Relaxed structures from a DFT study of randomly placed B atoms on C sites in WC (P-6m2); 2.9 per 100 lattice sites, or 6% of the C sites

They can include metastable forms, forms that only their symmetry keeps from distorting, and reference structures, such as a clean host or a free molecule. Many lattices were held, and may come from another functional. Learned potentials proposed many of the starting structures, and made any amorphous part.

A periodic cell (6 B, 96 C and 102 W atoms), relaxed in PBEsol with the lattice free:
204
Lattice="8.7048 -0.0018 -8.4998 5.8015 10.0459 5.667 7.2561 -7.5367 8.5002" pbc="T T T"
W 8.703 -0.005 -5.667
W 10.158 2.495 -5.658
C 11.606 -3.357 -4.267
C 7.255 -0.835 -4.256
C 10.151 -0.838 -4.264
C 10.16 4.182 -4.253
C 8.706 1.669 -4.249
C 11.612 1.677 -4.249
W 10.172 -2.508 -2.847
W 13.059 -2.531 -2.847
W 2.904 -0.003 -2.833
W 5.802 -0.003 -2.831
W 8.704 -0.007 -2.831
W 11.597 0.007 -2.844
W 7.255 2.494 -2.839
W 10.153 2.514 -2.828
W 13.06 2.506 -2.83
W 8.718 5.027 -2.838
W 11.606 5.018 -2.83
W 13.056 7.519 -2.824
B 8.7 -3.353 -1.423
C 14.504 -3.361 -1.431
C 11.609 -3.349 -1.419
C 4.353 -0.839 -1.416
C 7.251 -0.841 -1.416
C 10.161 -0.832 -1.423
B 13.057 -0.833 -1.423
C 5.806 1.671 -1.414
C 8.702 1.671 -1.413
C 11.602 1.67 -1.415
C 14.51 1.671 -1.417
B 7.253 4.185 -1.414
C 10.153 4.187 -1.413
C 13.056 4.182 -1.416
C 11.6 6.694 -1.409
C 14.51 6.692 -1.412
C 13.055 9.208 -1.416
W 11.604 -5.04 -0.012
W 14.511 -5.03 -0.001
W 7.241 -2.507 0.009
W 10.158 -2.501 0
W 13.069 -2.521 0
W 15.949 -2.508 -0.009
W 0.011 0.003 0.01
W 2.906 -0.004 -0.001
W 5.801 -0.001 -0.001
W 8.703 -0.003 0
W 11.596 0.005 0.01
W 14.522 0.008 0.011
W 4.352 2.512 0.002
W 7.254 2.497 0.013
W 10.153 2.513 0.002
W 13.057 2.507 0.001
W 15.96 2.51 -0.001
W 8.716 5.028 0.012
W 11.605 5.019 0
W 14.508 5.021 -0.003
W 10.153 7.533 0.001
W 13.057 7.532 0
W 15.956 7.528 -0.004
W 11.607 10.041 0.001
C 13.058 -5.86 1.424
C 15.962 -5.859 1.422
C 5.799 -3.353 1.421
B 11.607 -3.356 1.43
B 17.409 -3.352 1.416
C 8.707 -3.347 1.418
C 14.515 -3.348 1.423
C 1.455 -0.841 1.421
C 4.353 -0.839 1.415
C 7.254 -0.832 1.424
C 10.149 -0.839 1.432
C 13.06 -0.841 1.419
C 15.962 -0.846 1.424
C 2.898 1.673 1.415
C 5.797 1.673 1.424
C 8.709 1.672 1.426
C 11.607 1.678 1.425
C 14.506 1.678 1.423
C 17.406 1.667 1.409
C 4.346 4.185 1.423
C 7.254 4.185 1.419
C 10.158 4.182 1.425
C 13.051 4.182 1.41
C 15.962 4.181 1.407
C 8.701 6.702 1.425
C 11.6 6.692 1.411
C 14.505 6.695 1.415
C 10.153 9.207 1.419
W 8.708 -5.023 2.835
W 11.607 -5.044 2.845
W 14.511 -5.022 2.833
W 4.354 -2.512 2.828
W 7.255 -2.515 2.833
W 10.14 -2.509 2.848
W 13.071 -2.507 2.844
W 15.951 -2.51 2.842
W 2.906 -0.004 2.829
W 5.802 -0.002 2.832
W 8.705 0.002 2.835
W 11.609 -0.003 2.838
W 14.508 0.003 2.835
W 17.414 -0.004 2.834
W 4.35 2.512 2.834
W 7.255 2.513 2.837
W 10.157 2.511 2.836
W 13.055 2.511 2.836
W 15.958 2.507 2.834
W 18.849 2.513 2.823
W 2.913 5.027 2.844
W 5.808 5.019 2.837
W 8.703 5.021 2.837
W 11.608 5.022 2.834
W 14.505 5.005 2.821
W 17.405 5.021 2.83
W 7.251 7.536 2.835
W 10.152 7.533 2.835
W 13.042 7.538 2.824
C 5.809 -3.352 4.241
C 11.603 -3.355 4.246
C 4.355 -0.838 4.247
C 7.258 -0.841 4.244
C 5.803 1.68 4.244
C 17.41 1.675 4.25
B 20.31 1.671 4.25
C 15.949 4.181 4.243
C 18.861 4.178 4.242
C 10.152 -5.867 4.258
C 13.06 -5.869 4.253
C 8.7 -3.354 4.257
C 14.51 -3.358 4.266
C 10.158 -0.832 4.259
C 13.058 -0.827 4.254
C 15.961 -0.827 4.253
C 18.863 -0.835 4.258
C 8.706 1.677 4.252
C 11.606 1.676 4.253
C 14.507 1.674 4.252
C 4.356 4.182 4.258
C 7.255 4.187 4.252
C 10.156 4.187 4.252
C 13.059 4.186 4.251
C 5.799 6.697 4.251
C 8.702 6.697 4.251
C 11.605 6.699 4.25
C 7.251 9.211 4.25
W 5.806 -5.032 5.664
W 8.706 -5.024 5.667
W 11.612 -5.025 5.67
W 7.254 -2.514 5.665
W 10.155 -2.516 5.67
W 13.045 -2.509 5.662
W 5.817 0.008 5.656
W 8.708 0.001 5.667
W 11.607 0.003 5.669
W 14.508 -0.004 5.669
W 17.413 0 5.668
W 7.256 2.513 5.668
W 10.156 2.512 5.667
W 13.056 2.509 5.667
W 15.957 2.505 5.666
W 18.851 2.512 5.677
W 5.805 5.02 5.667
W 8.705 5.022 5.666
W 11.608 5.022 5.665
W 14.51 5.008 5.677
W 7.251 7.534 5.665
W 10.152 7.532 5.665
C 7.252 -5.868 7.076
C 10.163 -5.865 7.078
C 8.704 -3.351 7.082
C 11.612 -3.353 7.079
C 7.254 -0.83 7.075
C 10.154 -0.834 7.077
C 13.056 -0.842 7.085
C 15.96 -0.843 7.086
C 8.705 1.675 7.082
C 11.606 1.675 7.083
C 14.507 1.671 7.085
C 17.405 1.668 7.091
C 7.253 4.185 7.081
C 10.155 4.185 7.081
C 13.054 4.183 7.089
C 15.965 4.179 7.09
C 8.704 6.696 7.081
W 8.708 -5.039 8.49
W 10.167 -2.508 8.491
W 13.05 -2.509 8.512
W 8.707 -0.005 8.499
W 11.608 0.003 8.498
W 14.51 -0.007 8.499
W 10.157 2.509 8.498
W 13.056 2.508 8.498
W 15.958 2.505 8.5
W 8.705 5.02 8.496
W 11.605 5.021 8.498
C 10.153 -0.844 9.91
C 13.064 -0.836 9.918
C 11.605 1.673 9.915
C 14.511 1.668 9.911
C 10.154 4.188 9.907
C 13.057 4.187 9.909
W 11.609 -0.014 11.324
W 13.069 2.514 11.323

A periodic cell (6 B, 96 C and 102 W atoms), relaxed in PBEsol with the lattice free:
204
Lattice="-5.8008 10.0532 -2.8328 -5.801 0.0002 11.3322 10.1513 7.5398 5.6659" pbc="T T T"
B -4.351 9.215 -1.417
W -1.439 2.521 0.011
W -2.898 5.022 0.001
W -4.351 7.527 0.009
W -1.45 7.539 0.003
W -5.813 10.058 0.009
W -2.888 10.063 0.007
W -1.451 12.568 -0.002
C 0.003 1.67 1.423
C -1.448 4.192 1.424
C 1.45 4.187 1.417
C -2.894 6.7 1.423
C 0.001 6.701 1.419
C -7.257 9.21 1.424
C -4.355 9.213 1.411
C -1.442 9.209 1.417
C 1.45 9.214 1.418
C -2.901 11.735 1.422
C 0.005 11.727 1.411
C 1.45 14.241 1.416
W -1.452 2.513 2.835
W 1.452 2.511 2.83
W -2.894 5.026 2.833
W 0.002 5.028 2.833
W 2.898 5.028 2.833
W -4.352 7.541 2.833
W -1.446 7.537 2.835
W 1.449 7.539 2.834
W 4.353 7.54 2.836
W -2.902 10.04 2.826
W -5.798 10.056 2.835
W -0.003 10.053 2.833
W 2.898 10.055 2.832
W -1.439 12.575 2.824
W 1.453 12.566 2.831
W 4.347 12.566 2.831
W 2.903 15.081 2.831
C -0.003 1.678 4.249
C -4.341 4.182 4.25
C 1.45 4.195 4.243
C 4.35 4.195 4.243
C -2.895 6.699 4.244
C 0.001 6.702 4.248
C 2.901 6.704 4.25
C -7.249 9.223 4.242
C -4.348 9.222 4.244
C -1.453 9.216 4.25
C 1.444 9.214 4.242
C 4.356 9.216 4.243
B -2.901 11.73 4.25
C -0.006 11.73 4.242
C 2.899 11.73 4.248
C 5.803 11.723 4.243
C -1.449 14.241 4.25
C 1.452 14.248 4.243
C 4.353 14.246 4.243
C -2.899 1.674 4.25
C -1.448 4.189 4.25
C -5.801 6.708 4.255
C 5.804 6.702 4.25
B 7.251 9.215 4.25
C -5.8 11.732 4.25
C 2.906 16.756 4.256
W -2.9 0 5.666
W -4.346 2.51 5.667
W -1.453 2.513 5.667
W 1.438 2.523 5.658
W -5.802 5.012 5.659
W -2.903 5.026 5.667
W 0 5.03 5.664
W 2.902 5.024 5.666
W 5.8 5.027 5.667
W -7.262 7.549 5.657
W -4.341 7.546 5.657
W -1.446 7.538 5.664
W 1.448 7.538 5.664
W 4.353 7.539 5.667
W 7.248 7.526 5.677
W -2.9 10.043 5.678
W 2.897 10.039 5.655
W -8.703 10.055 5.664
W -5.799 10.052 5.667
W -0.001 10.058 5.665
W 5.787 10.06 5.677
W -4.362 12.573 5.678
W -1.441 12.575 5.677
W 1.439 12.574 5.655
W 4.36 12.574 5.654
W -0.001 15.083 5.666
W 2.902 15.078 5.666
C -2.898 1.675 7.082
C -4.353 4.189 7.083
C -1.456 4.188 7.076
C 1.453 4.186 7.076
B -5.802 6.702 7.083
C -2.906 6.701 7.076
C 0 6.702 7.082
C 2.904 6.697 7.076
C 5.796 6.7 7.089
C -10.152 9.217 7.082
C -7.249 9.211 7.076
C -4.354 9.212 7.089
C -1.444 9.22 7.083
C 1.451 9.22 7.076
C 4.343 9.212 7.089
C 7.25 9.215 7.083
C -5.805 11.724 7.09
C -2.902 11.73 7.084
C 0.003 11.729 7.089
B 2.899 11.728 7.083
C 5.8 11.735 7.09
C -1.454 14.249 7.09
C 1.447 14.24 7.082
C 4.346 14.238 7.088
W -4.347 2.514 8.498
W -1.453 2.513 8.499
W -5.8 5.015 8.511
W -2.901 5.029 8.499
W -0.002 5.015 8.489
W 2.897 5.026 8.499
W -7.265 7.548 8.51
W -4.342 7.546 8.51
W -1.46 7.547 8.489
W 1.46 7.545 8.488
W 4.352 7.537 8.5
W 7.25 7.541 8.501
W 2.899 10.04 8.508
W -8.691 10.062 8.488
W -5.801 10.05 8.501
W -2.901 10.059 8.502
W 0.002 10.051 8.5
W 5.801 10.052 8.501
W -4.349 12.565 8.502
W -1.455 12.566 8.501
W 1.436 12.572 8.507
W 4.362 12.575 8.506
W -0.002 15.082 8.498
W 2.899 15.076 8.496
C -5.8 1.684 9.909
C -2.901 1.68 9.909
C -7.252 4.185 9.922
C -4.344 4.188 9.923
C -1.448 4.189 9.916
C 1.447 4.194 9.923
C -8.708 6.697 9.922
C -5.802 6.702 9.917
C -2.897 6.7 9.923
B -0.001 6.701 9.917
C 2.898 6.704 9.916
C 5.802 6.701 9.916
C -7.252 9.223 9.923
C -4.352 9.22 9.923
C -1.454 9.213 9.916
C 1.445 9.21 9.922
C 4.356 9.213 9.922
C -8.699 11.726 9.915
C -5.801 11.729 9.917
C -2.901 11.729 9.918
C -0.006 11.724 9.922
C 2.895 11.726 9.909
C -4.347 14.238 9.923
C -1.45 14.241 9.915
C 1.445 14.244 9.915
C 0.002 16.756 9.914
W -4.348 2.511 11.331
W -1.451 2.514 11.332
W -5.799 5.03 11.334
W -2.898 5.026 11.333
W -0.002 5.013 11.342
W 2.898 5.029 11.332
W -4.354 7.538 11.335
W -1.464 7.545 11.341
W 1.461 7.548 11.34
W 4.356 7.538 11.331
W -0.002 10.05 11.33
W -5.797 10.054 11.332
W -2.903 10.056 11.332
W 2.899 10.054 11.332
W -4.35 12.566 11.332
W -1.452 12.566 11.332
W 1.453 12.569 11.333
W -2.899 15.076 11.333
W -0.002 15.082 11.33
C -0.006 6.7 12.743
C 2.91 6.698 12.748
C -1.456 9.217 12.749
C 4.356 9.211 12.742
C -2.901 11.729 12.747
C 0.002 11.736 12.741
C 2.904 11.735 12.743
C -1.454 14.241 12.742
C 1.456 14.244 12.742
C -1.456 4.186 12.756
C -2.906 6.698 12.756
C 1.45 9.221 12.754
W -0.002 5.027 14.168
W 1.448 7.524 14.159
W 4.351 7.54 14.163
W -0.011 10.061 14.156
W 2.912 10.06 14.156
W 1.454 12.564 14.166
W -0.002 15.067 14.154
C 2.893 6.699 15.574
W 4.337 7.549 16.988

A periodic cell (6 B, 96 C and 102 W atoms), relaxed in PBEsol with the lattice free:
204
Lattice="-7.2573 7.5358 5.6633 -10.162 -7.5387 -2.83 1.4491 -7.5372 11.3254" pbc="T T T"
C -10.161 -5.851 -1.425
B -7.258 -5.862 -1.416
W -10.15 -7.529 -0.008
W -11.601 -5.021 0.008
W -8.717 -5.018 0.01
W -5.795 -5.019 0.01
W -7.259 -2.516 0
W -4.357 -2.516 -0.002
C -8.717 -8.375 1.426
C -10.154 -5.876 1.425
C -7.258 -5.861 1.419
C -14.516 -3.355 1.414
C -2.909 -3.353 1.408
C -11.612 -3.346 1.423
C -8.705 -3.348 1.417
C -5.808 -3.346 1.423
C -10.162 -0.832 1.41
C -7.264 -0.841 1.407
C -4.351 -0.844 1.4
C -1.454 -0.835 1.413
W -8.713 -10.053 2.834
W -10.148 -7.534 2.846
W -7.256 -7.535 2.836
W -11.612 -5.044 2.827
W -8.708 -5.023 2.836
W -5.809 -5.026 2.835
W -2.908 -5.029 2.833
W -13.074 -2.504 2.824
W -10.149 -2.505 2.825
W -7.258 -2.514 2.834
W -4.355 -2.516 2.832
W -1.453 -2.526 2.822
W -14.516 -0.014 2.824
W -11.614 -0.002 2.833
W -8.708 0.001 2.832
W -5.808 -0.016 2.821
W -2.918 -0.006 2.831
W -7.274 2.517 2.821
W -4.358 2.524 2.829
C -5.808 -3.351 4.25
C -2.901 -3.351 4.249
C -0.009 -3.354 4.249
C -15.96 -0.84 4.241
C -13.07 -0.84 4.249
C -10.161 -0.841 4.249
C -7.256 -0.839 4.248
C -11.615 1.675 4.248
C -8.71 1.676 4.247
C -2.913 1.672 4.24
C -10.161 4.184 4.245
C -7.261 4.181 4.245
C -10.157 -10.885 4.263
C -11.614 -8.376 4.251
C -8.705 -8.377 4.258
C -5.807 -8.373 4.252
C -13.052 -5.864 4.26
C -10.164 -5.856 4.259
C -7.259 -5.861 4.251
C -4.357 -5.862 4.251
B -11.613 -3.35 4.25
C -14.516 -3.336 4.251
C -8.714 -3.346 4.251
C -4.364 -0.839 4.254
B -1.447 -0.841 4.253
B -5.813 1.67 4.252
W -8.709 -10.049 5.666
W -5.808 -10.048 5.664
W -10.162 -7.54 5.668
W -7.258 -7.537 5.665
W -4.357 -7.538 5.664
W -14.505 -5.02 5.66
W -11.611 -5.039 5.678
W -8.712 -5.025 5.666
W -5.809 -5.026 5.664
W -2.909 -5.029 5.662
W -15.974 -2.515 5.665
W -13.076 -2.506 5.676
W -10.15 -2.506 5.673
W -7.26 -2.517 5.663
W -4.354 -2.517 5.663
W -1.453 -2.527 5.672
W -14.515 -0.013 5.675
W -11.615 -0.002 5.665
W -8.711 -0.001 5.662
W -5.812 -0.016 5.673
W -2.918 0.006 5.675
W -10.163 2.508 5.662
W -7.271 2.516 5.67
W -4.343 2.519 5.673
W -8.709 5.024 5.66
W -5.807 5.022 5.662
C -8.71 -13.408 7.064
C -10.164 -10.881 7.073
C -7.258 -10.882 7.073
C -11.615 -8.375 7.083
C -8.71 -8.373 7.081
C -5.809 -8.375 7.079
C -2.906 -8.376 7.077
C -13.073 -5.862 7.09
C -10.157 -5.866 7.089
C -7.26 -5.863 7.08
C -4.359 -5.864 7.079
C -1.459 -5.867 7.084
C -14.521 -3.357 7.09
C -11.613 -3.35 7.083
C -8.709 -3.356 7.088
C -5.808 -3.353 7.08
C -2.91 -3.354 7.086
C -13.06 -0.835 7.096
C -10.164 -0.833 7.088
C -7.272 -0.845 7.081
C -4.351 -0.847 7.088
C -11.612 1.669 7.087
C -8.719 1.666 7.08
C -5.807 1.674 7.08
C -7.251 4.196 7.073
W -10.152 -12.556 8.483
W -7.27 -12.556 8.486
W -11.615 -10.052 8.494
W -5.808 -10.053 8.495
W -8.711 -10.047 8.496
W -13.068 -7.538 8.497
W -10.162 -7.539 8.496
W -7.259 -7.538 8.495
W -4.36 -7.54 8.492
W -1.456 -7.538 8.491
W -14.506 -5.021 8.507
W -11.611 -5.026 8.499
W -8.709 -5.028 8.497
W -5.809 -5.028 8.493
W -2.905 -5.028 8.491
W -0.002 -5.028 8.493
W -13.063 -2.513 8.498
W -10.163 -2.515 8.499
W -7.262 -2.518 8.496
W -4.356 -2.517 8.496
W -1.452 -2.51 8.496
W -11.612 -0.001 8.498
W -8.712 -0.002 8.497
W -5.809 -0.015 8.488
W -2.904 -0.003 8.499
W -7.27 2.514 8.488
C -10.16 -10.891 9.908
C -7.262 -10.89 9.908
C -4.357 -10.893 9.908
C -11.614 -8.377 9.908
C -8.711 -8.377 9.908
C -5.81 -8.379 9.908
C -2.913 -8.38 9.9
C -13.06 -5.868 9.917
C -10.162 -5.864 9.911
C -7.26 -5.865 9.909
C -4.363 -5.868 9.9
C -1.455 -5.863 9.908
C -11.613 -3.351 9.913
C -8.712 -3.352 9.912
C -5.81 -3.352 9.91
C -14.517 -3.345 9.919
C -2.903 -3.345 9.903
C -10.162 -0.839 9.914
C -7.257 -0.839 9.912
C -4.361 -0.837 9.912
C -8.71 1.676 9.913
B -5.808 1.674 9.913
W -11.612 -10.052 11.324
W -8.712 -10.048 11.324
W -1.451 -7.555 11.31
W -13.063 -7.539 11.326
W -10.161 -7.538 11.325
W -7.262 -7.54 11.324
W -4.357 -7.537 11.322
W 1.449 -7.536 11.322
W -14.516 -5.029 11.327
W -11.614 -5.028 11.326
W -8.712 -5.028 11.326
W -5.81 -5.028 11.323
W -2.92 -5.02 11.311
W -10.163 -2.515 11.327
W -7.262 -2.516 11.325
W -4.356 -2.512 11.324
W -8.71 -0.002 11.326
W -5.809 -0.016 11.335
W -7.271 2.515 11.335
C -14.522 -8.38 12.733
C -11.608 -8.373 12.727
C -13.064 -5.864 12.741
C -10.159 -5.868 12.735
C -7.265 -5.868 12.734
C -4.357 -5.86 12.738
B -1.448 -5.86 12.726
C -8.713 -3.352 12.74
C -11.615 -3.347 12.735
C -5.808 -3.346 12.733
C -2.907 -3.348 12.731
C -7.266 -0.842 12.747
C -4.349 -0.841 12.746
C -5.807 1.673 12.74
W -11.602 -5.02 14.149
W -8.712 -5.028 14.159
W -10.164 -2.514 14.157
W -7.261 -2.514 14.156
W -4.357 -2.515 14.155
W -5.807 -0.002 14.156
C -7.253 -0.843 15.563
